Relaxed structures: Fm-3m Rh(111) on P-4m2 InGaP2(100) [zincblende (110)]

11 cells of Rh(111) on 3 of InGaP2(100), with [2-31] along [011]; the film is strained by +2.4% and −2.8% in the plane and +0.3% along its normal. The learned potential PET-MAD placed the film on the substrate, for up to three pairs of terminations. DFT then relaxed up to 6 Å on each side of the interface, with the rest of the substrate held and the rest of the film rigid, and the same atoms of each slab alone.

The strained slab of Fm-3m Rh(111) alone (Rh66), relaxed in r2SCAN+rVV10:
66
Lattice="3.9847 5.7092 0 -7.9693 5.7092 0 0 0 24" pbc="T T F"
Rh -1.606 1.512 6.595
Rh 0.568 3.068 6.595
Rh -1.968 4.106 6.596
Rh 2.741 4.625 6.595
Rh -4.504 5.144 6.595
Rh 0.205 5.663 6.595
Rh -7.039 6.182 6.595
Rh -2.33 6.701 6.596
Rh -4.866 7.739 6.595
Rh -0.157 8.258 6.596
Rh -2.693 9.297 6.595
Rh -0.061 1.683 8.735
Rh -2.597 2.721 8.735
Rh 2.112 3.24 8.735
Rh -5.132 3.759 8.735
Rh -0.423 4.278 8.735
Rh -2.959 5.316 8.735
Rh 1.75 5.835 8.735
Rh -5.495 6.354 8.735
Rh -0.785 6.873 8.735
Rh -3.321 7.911 8.735
Rh -3.683 10.506 8.735
Rh -1.044 2.869 10.915
Rh -3.58 3.908 10.915
Rh 1.129 4.427 10.915
Rh -6.115 4.946 10.915
Rh -1.406 5.465 10.915
Rh 3.303 5.984 10.915
Rh -3.942 6.503 10.915
Rh 0.767 7.022 10.915
Rh -6.478 7.541 10.915
Rh -1.768 8.06 10.915
Rh -4.304 9.098 10.915
Rh -1.673 1.462 13.102
Rh 0.501 3.019 13.102
Rh -2.035 4.057 13.102
Rh 2.674 4.576 13.102
Rh -4.571 5.095 13.102
Rh 0.138 5.614 13.102
Rh -7.106 6.133 13.102
Rh -2.397 6.652 13.102
Rh -4.933 7.69 13.102
Rh -0.224 8.209 13.102
Rh -2.76 9.247 13.102
Rh -0.114 1.624 15.266
Rh -2.65 2.663 15.266
Rh 2.059 3.182 15.266
Rh -0.476 4.22 15.266
Rh -3.012 5.258 15.266
Rh 1.697 5.777 15.266
Rh -5.548 6.296 15.266
Rh -0.839 6.815 15.266
Rh -3.374 7.853 15.266
Rh -1.201 9.41 15.266
Rh -3.737 10.448 15.266
Rh -1.095 2.819 17.409
Rh -3.63 3.857 17.409
Rh 1.079 4.376 17.409
Rh -6.166 4.895 17.409
Rh -1.457 5.414 17.409
Rh 3.252 5.933 17.409
Rh -3.993 6.452 17.409
Rh 0.717 6.971 17.409
Rh -6.528 7.49 17.409
Rh -1.819 8.009 17.409
Rh -4.355 9.047 17.409

The interface (Ga18In18P36Rh66), relaxed in r2SCAN+rVV10:
138
Lattice="3.9847 5.7092 0 -7.9693 5.7092 0 0 0 50.4" pbc="T T F"
P -0.005 1.449 7.597
P -3.989 7.159 7.597
P -0.005 7.159 7.597
Ga -1.996 2.497 8.292
Ga -5.981 8.206 8.292
Ga -1.996 8.206 8.292
In 0.002 0.016 9.734
In -3.983 5.725 9.734
In 0.002 5.725 9.734
P -1.992 4.179 9.909
P 1.992 4.179 9.909
P -1.992 9.888 9.909
P 0.002 1.523 11.818
P -3.983 7.232 11.818
P 0.002 7.232 11.818
Ga -1.99 2.837 11.883
Ga -5.975 8.547 11.883
Ga -1.99 8.547 11.883
In 0 0 13.841
P -1.992 4.161 13.841
P 1.992 4.161 13.841
In -3.985 5.709 13.841
In 0 5.709 13.841
P -1.992 9.87 13.841
P 0 1.548 15.833
Ga -1.992 2.855 15.833
Ga 1.992 2.855 15.833
P -3.985 7.257 15.833
P 0 7.257 15.833
Ga -1.992 8.564 15.833
In 0 0 17.826
P -1.992 4.161 17.826
P 1.992 4.161 17.826
In -3.985 5.709 17.826
In 0 5.709 17.826
P -1.992 9.87 17.826
P 0 1.548 19.818
Ga -1.992 2.855 19.818
Ga 1.992 2.855 19.818
P -3.985 7.257 19.818
P 0 7.257 19.818
Ga -1.992 8.564 19.818
In 0 0 21.81
P -1.992 4.161 21.81
P 1.992 4.161 21.81
In -3.985 5.709 21.81
In 0 5.709 21.81
P -1.992 9.87 21.81
P 0 1.548 23.803
Ga -1.992 2.855 23.803
Ga 1.992 2.855 23.803
P -3.985 7.257 23.803
P 0 7.257 23.803
Ga -1.992 8.564 23.803
P -2 4.127 25.83
P 2.015 4.189 25.786
In -7.937 5.701 25.77
In -3.973 5.683 25.763
In -0.02 5.668 25.751
P -1.985 9.857 25.814
P 0.021 1.633 27.676
P -3.992 7.247 27.728
P -0.045 7.251 27.692
Ga 2.024 2.93 27.8
Ga -2.025 8.579 27.836
Ga -2.041 2.835 27.872
In -3.856 5.884 29.807
In 0.059 6.066 29.857
In -7.452 6.388 29.875
P 2.118 3.608 30.143
P -2.227 9.384 30.141
P -2.215 3.179 30.286
Rh -4.048 9.539 31.461
Rh -5.778 5.355 31.677
Rh 1.366 4.871 31.847
Rh -0.735 3.282 31.934
Rh -3.285 4.368 31.877
Rh 1.052 7.462 31.918
Rh -6.231 7.933 31.873
Rh -1.455 8.444 31.977
Rh -1.168 5.892 32.084
Rh -3.654 6.982 32.105
Rh -0.461 0.691 32.168
Rh 2.422 3.667 34.096
Rh -4.841 4.178 34.129
Rh -5.228 6.769 34.119
Rh -3.366 10.913 34.146
Rh 0.246 2.11 34.18
Rh -2.301 3.153 34.173
Rh -0.127 4.688 34.172
Rh -2.701 5.743 34.188
Rh 1.983 6.253 34.181
Rh -0.483 7.282 34.177
Rh -3.025 8.363 34.178
Rh -1.317 1.942 36.339
Rh -3.854 2.982 36.326
Rh 0.859 3.503 36.339
Rh -1.695 4.544 36.344
Rh 3.027 5.053 36.32
Rh -4.237 5.577 36.336
Rh -6.749 6.615 36.334
Rh -4.584 8.177 36.32
Rh -2.409 9.735 36.343
Rh 0.487 6.086 36.364
Rh -2.049 7.141 36.35
Rh -0.339 0.757 38.525
Rh -0.701 3.352 38.525
Rh -3.237 4.39 38.525
Rh 1.473 4.909 38.525
Rh -5.772 5.428 38.525
Rh -1.063 5.947 38.525
Rh -3.599 6.985 38.525
Rh 1.11 7.504 38.525
Rh -6.135 8.023 38.525
Rh -1.425 8.542 38.525
Rh -3.961 9.58 38.525
Rh 0.276 2.151 40.689
Rh -2.26 3.19 40.689
Rh 2.45 3.709 40.689
Rh -4.795 4.228 40.689
Rh -0.086 4.747 40.689
Rh -7.331 5.266 40.689
Rh -2.622 5.785 40.689
Rh 2.087 6.304 40.689
Rh -5.157 6.823 40.689
Rh -0.448 7.342 40.689
Rh -2.984 8.38 40.689
Rh -1.279 1.995 42.832
Rh -3.815 3.033 42.832
Rh 0.894 3.552 42.832
Rh -1.641 4.59 42.832
Rh 3.068 5.109 42.832
Rh -4.177 5.628 42.832
Rh 0.532 6.147 42.832
Rh -6.713 6.666 42.832
Rh -2.004 7.185 42.832
Rh -4.539 8.223 42.832
Rh -2.366 9.78 42.832
